Hf4Pt3Pd (Pm)

The starting structure is a guess, made by putting other elements into another crystal's structure, and relaxing or resizing it with learned potentials.

Structure relaxed by r2SCAN in our DFT code. Relaxed separately: PBEsol (our DFT code), the machine-learned potential SevenNet-0 and LDA (VASP).

Computing times, on virtual CPUs of a shared AMD EPYC server
Method | k-points | One run
r2SCAN (our DFT code) | 7×8×6 | 3.7 min on 1 CPU
r2SCAN (VASP) | 7×8×6 | not given
PBEsol (our DFT code) | 7×8×6 | 2.6 min on 1 CPU
LDA (VASP) | 7×8×6 | not given
rMS-RPBEl (VASP) | 7×8×6 | not given
r2SCAN+rVV10 (our DFT code) | 7×8×6 | 2.2 min on 1 CPU
HSE06 (our DFT code) | 6×7×5 | 84 s on 8 CPUs
SevenNet-0 | n/a | under 1 s on 1 CPU
One run is the wall time to compute the 8-atom cell from scratch, at fixed geometry with those k-points, plus any analysis of its bands, orbitals and charges, which differs between methods.

The density of states is a broadened average over interpolated bands, and can be 20% or more from the value at the Fermi level itself.

Property | r2SCAN | PBEsol | SevenNet-0 | LDA
Formation energy (eV/atom) | −1.095 | −1.010 | −1.027 | −1.045
Volume per atom (Å³) | 18.61 | 18.26 | 18.71 | 17.82
Bulk modulus (GPa) | 182 | 185 | 158 | n/a
Density of states at E_F (states/eV per atom) | 0.46 | 0.50 | n/a | 0.46
Shear modulus (GPa) | 58 | 57 | 24 | n/a
Debye temperature from elasticity (K) | 243 | 240 | 157 | n/a
Highest phonon at Γ (cm⁻¹) | n/a | 172 | 143 | n/a

It has no band gap in r2SCAN. It has none in HSE06 either.

At 0 K, PBEsol finds no imaginary vibration at the zone centre, though SevenNet-0 finds it unstable, with imaginary vibration in a supercell of 64 atoms (down to 28i cm⁻¹).

data_Hf4Pt3Pd
_symmetry_space_group_name_H-M 'Pm'
_symmetry_Int_Tables_number 6
_cell_length_a 5.42
_cell_length_b 4.294
_cell_length_c 6.722
_cell_angle_alpha 90
_cell_angle_beta 107.9
_cell_angle_gamma 90
loop_
_atom_site_label
_atom_site_fract_x
_atom_site_fract_y
_atom_site_fract_z
Pd1 0.4658 0 0.8659
Hf1 0.002 0 0.0009
Hf2 0.9984 0 0.4997
Hf3 0.5662 0.5 0.6395
Hf4 0.5666 0.5 0.1426
Pt1 0.4679 0 0.367
Pt2 0.1017 0.5 0.7758
Pt3 0.0965 0.5 0.2737